Relaxed surfaces of Y5Ge2O12 (C2/m)

Miller indices refer to the conventional cell with roughly a = 12.3 Å, b = 5.8 Å, c = 7.3 Å, beta = 107.2°. A slab's termination, or an adsorbate's site, needn't be the most stable one. Unless it was free, the lattice is the bulk crystal's, which may come from another functional.

A (11-2) slab (6 Ge, 36 O and 15 Y atoms, net moment 2.4 μB), relaxed in RPBE:
57
Lattice="6.8457 0 0 -0.078 11.9023 0 0 0 23.7204" pbc="T T F"
O 3.096 6.459 7.663
O 5.562 5.784 7.847
O 2.439 3.823 7.895
O 5.845 9.921 8.089
O 2.2 11.76 8.137
Ge 3.988 4.815 8.205
O 4.988 3.259 8.321
Y 6.373 7.814 8.719
Y 0.251 4.063 8.826
Y 3.702 10.224 8.775
Y 3.182 1.818 8.858
Y 0.073 11.745 8.898
O 1.765 8.715 9.128
O 1.063 6.127 9.441
O 4.757 0.202 9.541
O 0.944 1.992 9.507
Ge 2.736 7.012 9.501
O 4.328 8.019 9.539
O 3.67 5.36 9.977
O 0.563 10.835 10.801
O 6.586 4.136 11.037
O 6.721 8.145 10.984
Ge 1.494 9.181 11.045
O 3.2 10.083 11.014
O 3.391 2.28 11.07
O 2.455 7.499 11.392
Y 4.106 0.174 11.809
Y 1.226 2.48 11.802
Y 4.365 4.264 11.86
Y 0.658 6.048 11.918
Y 4.624 8.354 11.911
O 6.275 1.029 12.329
O 2.009 0.383 12.736
O 2.144 4.392 12.683
O 5.34 6.248 12.65
O 5.452 10.347 12.707
Ge 0.313 11.25 12.675
O 1.243 9.595 12.92
O 5.06 3.168 13.744
O 4.402 0.51 14.181
Ge 5.995 1.516 14.219
O 0.94 6.536 14.214
O 3.973 8.327 14.179
O 0.822 2.401 14.28
O 0.042 11.715 14.593
Y 1.733 8.685 14.823
Y 1.633 4.465 14.894
Y 5.548 6.71 14.863
Y 4.95 10.206 14.946
Y 2.357 0.715 15.002
O 3.742 5.269 15.4
Ge 4.742 3.713 15.515
O 6.452 8.671 15.583
O 2.807 10.509 15.631
O 6.291 4.705 15.825
O 3.169 2.745 15.874
O 5.634 2.07 16.057

A (11-2) slab with H added as an adsorbate (6 Ge, 1 H, 36 O and 15 Y atoms, net moment 1.2 μB), relaxed in RPBE with the first 37 atoms held:
58
Lattice="6.8457 0 0 -0.078 11.9023 0 0 0 23.7204" pbc="T T F"
O 3.096 6.459 6.413
O 2.439 3.823 6.645
O 5.562 5.784 6.597
O 5.845 9.921 6.839
O 2.2 11.76 6.887
Ge 3.988 4.815 6.955
O 4.988 3.259 7.071
Y 6.373 7.814 7.469
Y 3.702 10.224 7.525
Y 3.182 1.818 7.608
Y 0.251 4.063 7.576
Y 0.073 11.745 7.648
O 1.765 8.715 7.878
O 1.063 6.127 8.191
O 4.757 0.202 8.291
O 0.944 1.992 8.257
Ge 2.736 7.012 8.251
O 4.328 8.019 8.289
O 3.67 5.36 8.727
O 0.563 10.835 9.551
O 6.721 8.145 9.734
O 3.391 2.28 9.82
O 6.586 4.136 9.787
Ge 1.494 9.181 9.795
O 3.2 10.083 9.764
O 2.455 7.499 10.142
Y 4.106 0.174 10.559
Y 1.226 2.48 10.552
Y 4.365 4.264 10.61
Y 0.658 6.048 10.668
Y 4.624 8.354 10.661
O 6.275 1.029 11.079
O 2.144 4.392 11.433
O 5.34 6.248 11.4
Ge 0.313 11.25 11.425
O 2.009 0.383 11.486
O 5.452 10.347 11.457
O 1.242 9.596 11.67
O 5.036 3.15 12.539
O 4.412 0.531 12.942
O 3.971 8.334 12.929
Ge 6.004 1.514 12.964
O 0.806 2.405 13.003
O 0.917 6.544 12.968
O 0.044 11.718 13.345
Y 1.614 4.466 13.633
Y 5.537 6.71 13.617
Y 1.728 8.689 13.574
Y 2.367 0.74 13.733
Y 4.945 10.212 13.696
O 3.707 5.326 14.11
Ge 4.642 3.736 14.274
O 6.446 8.678 14.343
O 2.803 10.526 14.376
O 3.064 2.826 14.601
O 6.224 4.665 14.624
O 5.649 1.991 14.891
H 6.464 2.391 15.241

A (11-2) slab with H added as an adsorbate (6 Ge, 1 H, 36 O and 15 Y atoms, net moment 1.4 μB), relaxed in RPBE with the first 37 atoms held:
58
Lattice="6.8457 0 0 -0.078 11.9023 0 0 0 23.7204" pbc="T T F"
O 3.096 6.459 6.413
O 2.439 3.823 6.645
O 5.562 5.784 6.597
O 5.845 9.921 6.839
O 2.2 11.76 6.887
Ge 3.988 4.815 6.955
O 4.988 3.259 7.071
Y 6.373 7.814 7.469
Y 3.702 10.224 7.525
Y 3.182 1.818 7.608
Y 0.251 4.063 7.576
Y 0.073 11.745 7.648
O 1.765 8.715 7.878
O 1.063 6.127 8.191
O 4.757 0.202 8.291
O 0.944 1.992 8.257
Ge 2.736 7.012 8.251
O 4.328 8.019 8.289
O 3.67 5.36 8.727
O 0.563 10.835 9.551
O 6.721 8.145 9.734
O 3.391 2.28 9.82
O 6.586 4.136 9.787
Ge 1.494 9.181 9.795
O 3.2 10.083 9.764
O 2.455 7.499 10.142
Y 4.106 0.174 10.559
Y 1.226 2.48 10.552
Y 4.365 4.264 10.61
Y 0.658 6.048 10.668
Y 4.624 8.354 10.661
O 6.275 1.029 11.079
O 2.144 4.392 11.433
O 5.34 6.248 11.4
Ge 0.313 11.25 11.425
O 2.009 0.383 11.486
O 5.452 10.347 11.457
O 1.247 9.584 11.686
O 5.077 3.183 12.55
O 3.998 8.407 12.835
O 4.382 0.533 12.916
O 0.819 6.527 12.894
Ge 6.038 1.494 12.994
O 0.863 2.424 13.016
O 0.054 11.711 13.333
Y 1.56 4.555 13.636
Y 5.463 6.823 13.614
Y 1.798 8.535 13.623
Y 2.333 0.662 13.71
Y 4.952 10.234 13.682
O 6.45 8.675 14.328
Ge 4.89 3.472 14.385
O 2.79 10.505 14.36
O 3.082 6.373 14.567
O 3.152 3.332 14.69
O 5.975 4.853 14.677
O 5.712 1.928 14.82
H 3.225 6.111 15.491

A (11-2) slab with N added as an adsorbate (6 Ge, 1 N, 36 O and 15 Y atoms, net moment 2.1 μB), relaxed in RPBE with the first 37 atoms held:
58
Lattice="6.8457 0 0 -0.078 11.9023 0 0 0 23.7204" pbc="T T F"
O 3.096 6.459 6.413
O 2.439 3.823 6.645
O 5.562 5.784 6.597
O 5.845 9.921 6.839
O 2.2 11.76 6.887
Ge 3.988 4.815 6.955
O 4.988 3.259 7.071
Y 6.373 7.814 7.469
Y 3.702 10.224 7.525
Y 3.182 1.818 7.608
Y 0.251 4.063 7.576
Y 0.073 11.745 7.648
O 1.765 8.715 7.878
O 1.063 6.127 8.191
O 4.757 0.202 8.291
O 0.944 1.992 8.257
Ge 2.736 7.012 8.251
O 4.328 8.019 8.289
O 3.67 5.36 8.727
O 0.563 10.835 9.551
O 6.721 8.145 9.734
O 3.391 2.28 9.82
O 6.586 4.136 9.787
Ge 1.494 9.181 9.795
O 3.2 10.083 9.764
O 2.455 7.499 10.142
Y 4.106 0.174 10.559
Y 1.226 2.48 10.552
Y 4.365 4.264 10.61
Y 0.658 6.048 10.668
Y 4.624 8.354 10.661
O 6.275 1.029 11.079
O 2.144 4.392 11.433
O 5.34 6.248 11.4
Ge 0.313 11.25 11.425
O 2.009 0.383 11.486
O 5.452 10.347 11.457
O 1.236 9.592 11.7
O 5.006 3.219 12.592
O 0.794 2.451 12.918
O 4.389 0.55 12.973
Ge 6 1.516 12.998
O 3.947 8.302 12.984
O 0.878 6.384 13.139
O 0.037 11.742 13.366
Y 1.629 4.33 13.533
Y 5.549 6.831 13.594
Y 1.727 8.75 13.617
Y 2.314 0.687 13.725
Y 4.936 10.24 13.689
O 6.452 8.724 14.334
Ge 4.641 3.402 14.4
O 2.783 10.537 14.387
O 2.95 2.861 14.626
O 5.797 2.125 14.846
O 4.765 5.119 14.771
N 1.291 5.042 16.249
O 0.845 4.678 17.258

A (11-2) slab with N added as an adsorbate (6 Ge, 1 N, 36 O and 15 Y atoms, net moment 2 μB), relaxed in RPBE with the first 37 atoms held:
58
Lattice="6.8457 0 0 -0.078 11.9023 0 0 0 23.7204" pbc="T T F"
O 3.096 6.459 6.413
O 2.439 3.823 6.645
O 5.562 5.784 6.597
O 5.845 9.921 6.839
O 2.2 11.76 6.887
Ge 3.988 4.815 6.955
O 4.988 3.259 7.071
Y 6.373 7.814 7.469
Y 3.702 10.224 7.525
Y 3.182 1.818 7.608
Y 0.251 4.063 7.576
Y 0.073 11.745 7.648
O 1.765 8.715 7.878
O 1.063 6.127 8.191
O 4.757 0.202 8.291
O 0.944 1.992 8.257
Ge 2.736 7.012 8.251
O 4.328 8.019 8.289
O 3.67 5.36 8.727
O 0.563 10.835 9.551
O 6.721 8.145 9.734
O 3.391 2.28 9.82
O 6.586 4.136 9.787
Ge 1.494 9.181 9.795
O 3.2 10.083 9.764
O 2.455 7.499 10.142
Y 4.106 0.174 10.559
Y 1.226 2.48 10.552
Y 4.365 4.264 10.61
Y 0.658 6.048 10.668
Y 4.624 8.354 10.661
O 6.275 1.029 11.079
O 2.144 4.392 11.433
O 5.34 6.248 11.4
Ge 0.313 11.25 11.425
O 2.009 0.383 11.486
O 5.452 10.347 11.457
O 1.254 9.617 11.703
O 5.133 3.222 12.566
O 4.371 0.54 12.928
Ge 5.992 1.504 13.037
O 0.985 6.576 12.966
O 4.008 8.295 12.996
O 0.884 2.384 13.156
O 0.023 11.713 13.371
Y 1.525 4.486 13.575
Y 5.686 6.862 13.585
Y 1.784 8.702 13.583
Y 2.309 0.558 13.674
Y 4.969 10.222 13.689
O 6.507 8.729 14.337
Ge 5.002 3.658 14.364
O 2.817 10.508 14.398
O 6.244 4.913 14.628
O 3.388 4.29 14.679
O 5.514 2.021 14.859
O 2.747 7.543 16.357
N 2.323 7.467 17.442

A (11-2) slab with N added as an adsorbate (6 Ge, 1 N, 36 O and 15 Y atoms, net moment 1.6 μB), relaxed in RPBE with the first 37 atoms held:
58
Lattice="6.8457 0 0 -0.078 11.9023 0 0 0 23.7204" pbc="T T F"
O 3.096 6.459 6.413
O 2.439 3.823 6.645
O 5.562 5.784 6.597
O 5.845 9.921 6.839
O 2.2 11.76 6.887
Ge 3.988 4.815 6.955
O 4.988 3.259 7.071
Y 6.373 7.814 7.469
Y 3.702 10.224 7.525
Y 3.182 1.818 7.608
Y 0.251 4.063 7.576
Y 0.073 11.745 7.648
O 1.765 8.715 7.878
O 1.063 6.127 8.191
O 4.757 0.202 8.291
O 0.944 1.992 8.257
Ge 2.736 7.012 8.251
O 4.328 8.019 8.289
O 3.67 5.36 8.727
O 0.563 10.835 9.551
O 6.721 8.145 9.734
O 3.391 2.28 9.82
O 6.586 4.136 9.787
Ge 1.494 9.181 9.795
O 3.2 10.083 9.764
O 2.455 7.499 10.142
Y 4.106 0.174 10.559
Y 1.226 2.48 10.552
Y 4.365 4.264 10.61
Y 0.658 6.048 10.668
Y 4.624 8.354 10.661
O 6.275 1.029 11.079
O 2.144 4.392 11.433
O 5.34 6.248 11.4
Ge 0.313 11.25 11.425
O 2.009 0.383 11.486
O 5.452 10.347 11.457
O 1.242 9.618 11.706
O 5.029 3.161 12.762
Ge 6.016 1.491 12.868
O 0.96 6.542 12.98
O 4.004 8.33 12.965
O 4.434 0.6 13.098
O 0.726 2.408 13.172
O 0.018 11.737 13.371
Y 1.655 4.53 13.618
Y 5.603 6.836 13.591
Y 1.765 8.675 13.562
Y 4.962 10.202 13.717
Y 2.292 0.581 13.792
O 3.739 5.303 14.208
O 6.484 8.714 14.341
Ge 4.924 3.996 14.397
O 2.802 10.49 14.384
O 6.436 4.829 14.732
O 2.749 2.587 14.998
N 4.012 2.688 15.576
O 4.515 1.657 16.087

A (11-2) slab (8 Ge, 48 O and 20 Y atoms, net moment 3.6 μB), relaxed in r2SCAN:
76
Lattice="6.7517 0 0 -0.0279 11.7119 0 0 0 26.6175" pbc="T T F"
O 3.058 6.358 7.681
O 2.46 3.823 7.892
O 5.543 5.657 7.879
O 5.804 9.742 8.07
O 2.213 11.554 8.105
Ge 4.005 4.737 8.228
O 4.943 3.181 8.334
Y 6.347 7.667 8.701
Y 3.676 10.019 8.738
Y 3.163 1.788 8.815
Y 0.28 4.015 8.777
Y 0.104 11.566 8.86
O 1.785 8.555 9.131
O 0.947 1.948 9.43
O 1.106 6.022 9.435
O 4.684 0.18 9.48
Ge 2.731 6.894 9.519
O 4.298 7.859 9.478
O 3.663 5.286 9.944
O 0.599 10.638 10.728
O 6.676 8.017 10.94
O 3.363 2.235 10.993
O 6.504 4.055 10.968
Ge 1.514 9.03 11.027
O 3.19 9.9 10.955
O 2.465 7.379 11.346
Y 4.035 0.157 11.738
Y 1.212 2.434 11.711
Y 4.329 4.179 11.821
Y 0.671 5.948 11.837
Y 4.609 8.226 11.861
O 6.153 1.027 12.21
O 2.161 4.339 12.543
O 1.94 0.355 12.581
O 5.276 6.13 12.562
O 5.447 10.197 12.592
Ge 0.343 11.064 12.557
O 1.273 9.443 12.854
O 4.945 3.139 13.763
O 4.306 0.514 14.036
O 0.771 2.385 14.026
Ge 5.875 1.518 14.06
O 0.943 6.451 14.055
O 4.057 8.243 14.074
O 0.066 11.555 14.408
Y 1.61 4.356 14.756
Y 5.547 6.633 14.781
Y 1.889 8.402 14.797
Y 2.211 0.713 14.88
Y 5.006 10.148 14.906
O 3.754 5.202 15.271
Ge 4.704 3.551 15.591
O 6.466 8.527 15.65
O 2.856 10.347 15.625
O 3.029 2.682 15.663
O 6.294 4.565 15.677
O 5.62 1.943 15.889
O 2.556 7.295 16.673
O 1.563 0.689 17.138
O 1.92 4.722 17.14
Ge 3.487 5.688 17.099
O 5.112 6.559 17.183
O 5.271 10.634 17.188
O 4.434 4.027 17.487
Y 6.115 1.016 17.757
Y 5.939 8.566 17.84
Y 3.055 10.794 17.803
Y 2.542 2.562 17.879
Y 6.623 4.915 17.917
O 1.275 9.4 18.284
Ge 2.214 7.845 18.389
O 4.005 1.027 18.512
O 0.415 2.84 18.548
O 0.675 6.925 18.739
O 3.759 8.759 18.726
O 3.16 6.224 18.937

A (310) slab (8 Ge, 48 O and 20 Y atoms, net moment 4 μB), relaxed in r2SCAN:
76
Lattice="7.209 0 0 1.8009 10.3886 0 0 0 28.1738" pbc="T T F"
O 4.39 3.484 7.64
O 1.769 0.967 8.53
O 5.464 1.009 8.469
O 1.777 7.864 8.578
O 5.37 8.116 8.6
Ge 5.162 4.544 8.752
O 6.539 5.7 8.946
Y 7.353 9.197 9.043
Y 3.433 9.28 9.088
O 4.005 5.82 9.245
Y 3.515 1.994 9.356
Y 1.702 5.767 9.398
Y 7.303 1.936 9.591
O 1.768 3.538 9.803
O 5.511 3.362 10.007
Ge 5.368 6.886 10.07
O 5.46 10.111 10.089
O 8.924 10.165 10.255
O 6.726 7.955 10.837
O 4.108 8.045 10.909
O 1.784 5.834 11.51
O 5.416 5.802 11.545
O 3.599 2.255 11.695
O 7.265 2.167 11.796
Ge 5.402 9.232 11.764
Y 1.768 3.624 12.173
Y 5.497 3.622 12.253
Y 7.202 0.002 12.545
O 4.116 10.384 12.455
O 6.687 10.375 12.467
Y 3.532 6.726 12.769
Y 7.274 6.736 12.772
O 1.801 8.182 13.148
Ge 3.6 1.162 13.234
O 5.416 8.07 13.178
O 3.613 4.548 13.33
O 7.237 4.56 13.385
O 2.322 2.376 14.084
O 4.887 2.358 14.09
O 3.596 0.186 14.844
O 7.181 0.175 14.789
Ge 3.609 3.573 14.94
O 7.209 6.941 15.026
O 3.594 7.053 14.996
Y 1.735 8.387 15.402
Y 5.477 8.397 15.405
Y 7.216 4.733 15.629
O 2.323 4.748 15.707
O 4.894 4.739 15.719
Y 1.712 1.112 15.921
Y 5.441 1.11 16
O 7.153 2.568 16.377
Ge 3.608 5.891 16.41
O 3.61 2.48 16.478
O 3.594 9.321 16.628
O 7.226 9.29 16.663
O 4.902 7.078 17.265
O 2.284 7.168 17.336
O 7.295 4.958 17.918
O 3.55 5.013 18.084
Ge 3.642 8.237 18.104
O 1.698 1.373 18.166
O 5.441 1.197 18.37
Y 7.115 2.799 18.583
Y 3.694 2.741 18.817
Y 7.308 9.356 18.776
O 5.005 9.303 18.929
Y 5.577 5.843 19.086
Y 1.657 5.926 19.131
O 2.471 9.424 19.228
Ge 2.047 0.191 19.422
O 5.44 3.768 19.644
O 3.64 7.007 19.574
O 7.233 7.26 19.596
O 1.745 3.725 19.705
O 2.819 1.25 20.534

A (11-1) slab (6 Ge, 36 O and 15 Y atoms, net moment 2.8 μB), relaxed in r2SCAN:
57
Lattice="6.7517 0 0 2.4005 8.1134 0 0 0 27.2568" pbc="T T F"
O 4.02 3.574 7.11
Y 2.129 4.657 7.694
O 6.026 1.561 7.799
O 8.207 6.625 7.844
Ge 5.429 3.129 8.05
O 6.718 4.321 8.091
O 4.073 5.469 8.459
O 2.271 0.184 8.591
Y 6.118 6.658 8.573
Y 0.083 0.025 9.156
O 4.903 3.18 9.821
O 2.379 3.875 9.751
Y 3.129 1.611 10.035
O 7.047 8.003 10.055
Ge 3.951 4.842 10.31
O 5.663 5.574 10.541
O 0.967 1.579 10.675
O 3.016 6.417 10.665
Y 7.054 3.722 10.829
O 3.712 4.428 12.121
Y 6.451 7.123 12.068
O 3.375 1.227 12.199
O 7.886 5.258 12.206
Ge 2.782 6.079 12.503
O 6.48 2.903 12.844
Y 1.203 1.124 12.915
O 4.347 6.991 12.907
O 8.541 7.767 12.865
Y 4.323 2.739 13.628
Y 7.444 4.355 14.342
O 6.7 6.601 14.35
O 2.167 2.575 14.413
O 2.506 5.825 14.391
Ge 8.266 7.513 14.754
O 0.761 0.22 15.05
O 4.935 1.051 15.136
O 5.272 4.251 15.057
Y 4.596 6.468 15.189
Y 1.593 1.756 16.428
O 7.68 3.899 16.581
O 8.031 7.175 16.592
O 5.384 8.018 16.716
Ge 4.695 0.636 16.946
Y 5.518 3.868 17.222
O 4 5.588 17.202
O 3.744 2.299 17.435
O 6.268 1.603 17.506
Y 1.812 5.454 18.101
O 6.376 5.294 18.665
Y 4.929 6.934 18.683
O 4.574 0.01 18.798
O 1.929 1.158 19.166
Ge 3.218 2.35 19.207
O 2.84 6.967 19.413
O 2.621 3.917 19.457
Y 6.518 0.822 19.562
O 4.627 1.905 20.147

A (110) slab (8 Ge, 48 O and 20 Y atoms, net moment 4 μB), relaxed in r2SCAN:
76
Lattice="7.209 0 0 -3.6072 13.0141 0 0 0 25.5847" pbc="T T F"
O -1.607 10.452 7.62
O 1.298 10.779 7.605
O 1.9 7.347 7.944
O 5.469 6.137 8.045
Y 3.569 10.831 7.995
O 0.052 12.773 8.142
O -3.559 12.903 8.191
Ge -0.252 11.014 8.574
Ge 5.459 4.761 9.106
Y 5.483 0.684 9.215
O 5.532 3.035 9.183
Y 0.046 7.352 9.195
Y 1.766 0.783 9.309
Y 3.6 7.268 9.353
O 0.031 9.505 9.625
O 3.619 9.463 9.712
O 1.838 2.86 9.825
O 4.096 5.211 10.2
O -1.236 11.743 10.177
O -0.431 5.291 10.253
O 1.519 11.834 10.399
O 3.717 1.044 10.64
O 1.783 7.419 10.605
O -1.732 7.512 10.632
O -0.032 0.998 10.725
Y 0.151 3.194 11.196
Y 1.859 9.756 11.212
Y 3.463 3.209 11.258
Y -1.845 9.751 11.258
Ge 0.103 12.373 11.472
Ge 5.495 5.921 11.676
O 5.439 4.142 12.172
O 0.004 10.665 12.247
O 1.789 4.269 12.31
O 3.626 10.758 12.324
O 4.123 6.514 12.72
O -1.302 13.009 12.682
Y 3.572 13.011 12.715
O -0.504 6.512 12.903
Y 1.831 6.51 12.87
O 1.279 13.007 12.865
O 0.012 2.238 13.275
O 1.777 8.763 13.261
O -1.81 8.857 13.338
O 3.571 2.365 13.412
Ge 3.515 0.586 13.909
Ge -1.909 7.148 14.112
Y 5.547 3.298 14.327
Y 0.038 9.77 14.327
Y 1.65 3.313 14.389
Y 3.543 9.765 14.373
O 1.833 5.509 14.859
O 5.293 5.463 14.945
O -0.074 12.01 14.953
O 3.619 12.102 14.98
O 3.884 7.688 15.186
O 2.232 1.216 15.332
O 4.914 1.296 15.385
O -0.57 7.778 15.408
O -0.037 3.647 15.76
O 1.784 10.058 15.873
O -1.838 10.016 15.96
Y 1.803 12.253 16.232
Y 0.035 5.724 16.275
O 3.478 3.472 16.401
Y 3.526 5.823 16.37
Y -1.852 12.169 16.389
Ge 3.55 1.746 16.479
Ge -1.555 8.507 17.011
O 1.753 6.618 17.394
O -1.858 6.748 17.443
O 3.541 0.37 17.54
Y 1.834 8.69 17.59
O 3.503 12.174 17.641
O 4.105 8.743 17.98
O -0.199 9.07 17.965

A (221) slab (10 Ge, 60 O and 25 Y atoms, net moment 4.6 μB), relaxed in r2SCAN:
95
Lattice="6.7517 0 0 -1.4175 15.4486 0 0 0 27.6847" pbc="T T F"
O 4.877 12.528 7.927
O 0.991 13.071 8.165
O 6.047 4.84 8.295
O 0.935 6.776 8.493
Y 2.977 11.761 8.655
Y 5.49 2.598 8.856
O 3.484 1.975 9.029
O 2.38 9.732 8.97
Ge -0.512 12.605 8.97
Ge 0.727 5.132 9.33
O 5.075 8.101 9.485
Y 0.408 8.853 9.467
O 5.821 0.623 9.6
O 2.449 5.202 9.844
O -0.231 11.009 9.785
Y 4.571 6.023 9.872
Y 2.321 15.363 9.879
O 0.595 3.33 10.014
O 2.097 13.172 10.024
O 4.818 3.796 10.629
O 4.028 11.395 10.579
O -0.878 13.357 10.571
Y 3.594 9.128 10.849
Y 2.717 2.933 10.903
O -0.124 5.675 10.874
O 2.195 0.743 11.253
O 1.445 8.424 11.273
Ge -1.057 11.608 11.443
Y 0.017 0.031 11.535
Ge 6.372 3.846 11.68
O 3.867 6.944 11.76
O 3.199 14.788 11.85
Y 1.734 6.339 12.157
O 5.453 9.834 12.172
Y 2.635 12.559 12.164
O 6.148 2.12 12.343
O 1.313 4.084 12.394
O 0.529 11.752 12.359
O 2.893 10.298 12.815
O 3.549 2.517 13.022
O 4.753 12.185 13.012
O 5.461 4.45 13.186
Y 0.803 9.503 13.21
Y 3.111 0.234 13.319
O 0.241 7.28 13.558
O -0.461 15.013 13.574
Y 4.829 6.552 13.842
Ge 4.465 10.391 13.8
Ge 5.193 2.712 13.885
O 2.665 5.824 14.127
O 1.95 13.539 14.111
Y -0.205 12.87 14.366
Y 2.103 3.6 14.474
O 4.197 8.653 14.499
O 4.905 0.919 14.672
O -0.643 10.586 14.663
O 0.013 2.805 14.87
O 2.377 1.352 15.325
O 1.593 9.019 15.29
O 3.509 10.984 15.341
Y 0.271 0.544 15.52
O 4.204 3.27 15.513
Y 1.172 6.764 15.528
O 5.041 13.764 15.835
O 5.79 6.16 15.925
Ge 3.286 9.257 16.005
Y 2.889 13.072 16.149
Ge 3.963 1.495 16.242
O 1.461 4.68 16.412
O 0.711 12.36 16.431
Y 6.063 3.975 16.835
O 3.03 7.428 16.811
Y 0.189 10.17 16.782
O 5.63 1.708 17.106
O 4.839 9.307 17.056
O 2.366 15.195 17.113
O 2.311 9.774 17.67
O -0.609 15.379 17.661
Y 5.087 7.081 17.813
O 0.457 7.902 17.841
Y -0.833 13.189 17.806
O 3.137 2.094 17.9
O 3.837 12.481 18.084
Y 2.498 4.251 18.217
O 4.582 5.002 18.2
Ge 2.179 7.971 18.355
Ge 3.418 0.499 18.715
O 0.526 3.371 18.715
O -0.578 11.128 18.656
Y 4.167 10.505 18.828
Y -0.071 1.342 19.03
O 1.971 6.327 19.192
O 3.611 8.263 19.39
O 1.915 0.032 19.52
O 4.781 0.575 19.758

A (31-2) slab (8 Ge, 48 O and 20 Y atoms), relaxed in r2SCAN:
76
Lattice="8.461 0 0 0.0222 10.5435 0 0 0 26.9001" pbc="T T F"
O 6.648 3.586 7.714
Y 5.717 5.678 7.918
O 4.723 7.803 8.157
O 3.992 4.596 8.308
Y 4.43 2.485 8.674
Ge 7.4 2.657 9.01
O 3.169 0.841 9.183
O 6.206 1.34 9.156
O 0.343 1.687 9.344
O 7.266 6.089 9.257
O 4.633 7.095 9.472
Y 3.857 9.401 9.622
O 1.383 6.543 9.84
Ge 0.049 5.274 10.242
O 7.249 3.78 10.403
Y 3.274 5.309 10.364
Y 7.492 0.058 10.585
O 4.01 3.148 10.669
O 1.352 4.106 10.676
O 8.183 8.525 10.651
Y 2.05 1.954 10.908
O 5.556 9.447 10.893
Y 6.359 7.331 11.127
O 2.428 8.907 11.159
Ge 1.113 7.601 11.395
O 4.983 5.622 11.819
O 8.184 6.094 11.829
O 0.761 0.377 11.944
O 6.548 1.254 12.247
Y 5.752 3.438 12.189
O 2.311 6.4 12.234
O 3.326 0.678 12.458
Ge 2.047 9.817 12.827
O 0.792 8.463 13.078
Y 5.296 10.088 13.142
O 1.688 2.668 13.16
Y 1.001 4.807 13.299
O 6.024 7.931 13.268
O 7.496 3.609 13.632
Y 4.058 6.733 13.601
O 3.371 8.871 13.74
Y 8.223 1.451 13.758
O 4.266 3.077 13.822
Ge 3.011 1.723 14.073
O 1.711 0.318 14.442
O 2.747 5.14 14.666
Y 7.767 8.101 14.711
O 6.972 10.286 14.653
O 4.276 0.619 14.956
O 5.336 5.446 15.071
O 0.075 5.918 15.081
Ge 3.946 3.938 15.506
O 2.631 2.632 15.741
Y 7.16 4.209 15.773
O 7.963 2.092 16.007
Y 3.009 9.585 15.992
O 5.337 3.015 16.249
O 3.706 7.434 16.224
O 1.049 8.392 16.231
Y 6.005 0.938 16.316
Y 1.784 6.23 16.536
O 6.271 7.759 16.497
Ge 5.009 6.266 16.658
O 3.675 4.996 17.06
Y 1.201 2.139 17.278
O 0.426 4.445 17.428
O 6.254 5.45 17.643
O 4.716 9.852 17.556
O 1.868 0.155 17.717
O 7.314 10.199 17.744
Ge 6.119 8.882 17.891
Y 0.629 9.055 18.226
O 1.067 6.943 18.592
O 0.336 3.736 18.743
Y 7.803 5.862 18.982
O 6.872 7.953 19.186

A (100) slab (4 Ge, 24 O and 10 Y atoms, net moment 2 μB), relaxed in r2SCAN with the first 13 atoms held:
38
Lattice="5.7263 0 0 0 7.209 0 0 0 25.2036" pbc="T T F"
Y 2.863 1.726 11.233
Y 2.863 5.481 11.231
O 1.486 3.609 11.64
O 4.24 3.609 11.64
O 1.429 7.204 11.71
O 4.298 7.204 11.71
Y 0 0 13.499
O 0 2.325 13.5
O 2.863 2.315 13.493
Ge 1.404 3.604 13.499
Ge 4.322 3.604 13.499
O 0 4.884 13.499
O 2.863 4.894 13.505
O 2.863 0.565 7.349
O 2.863 3.042 7.348
O 0 0.576 7.426
O 0 3.036 7.439
Ge 1.42 1.804 7.693
Ge 4.306 1.804 7.693
Y 2.863 5.402 7.864
O 1.438 5.416 9.356
O 4.288 5.416 9.356
O 1.385 1.797 9.468
O 4.341 1.797 9.468
Y 0 7.165 10.038
Y 0 3.648 10.066
O 1.44 7.208 15.219
O 4.286 7.208 15.219
O 1.506 3.602 15.335
O 4.221 3.602 15.335
Y 2.863 1.734 15.796
Y 2.863 5.472 15.798
Y 0 3.602 17
Y 0 7.207 16.981
O 1.268 1.791 17.452
O 4.458 1.791 17.452
O 1.267 5.414 17.452
O 4.459 5.414 17.452
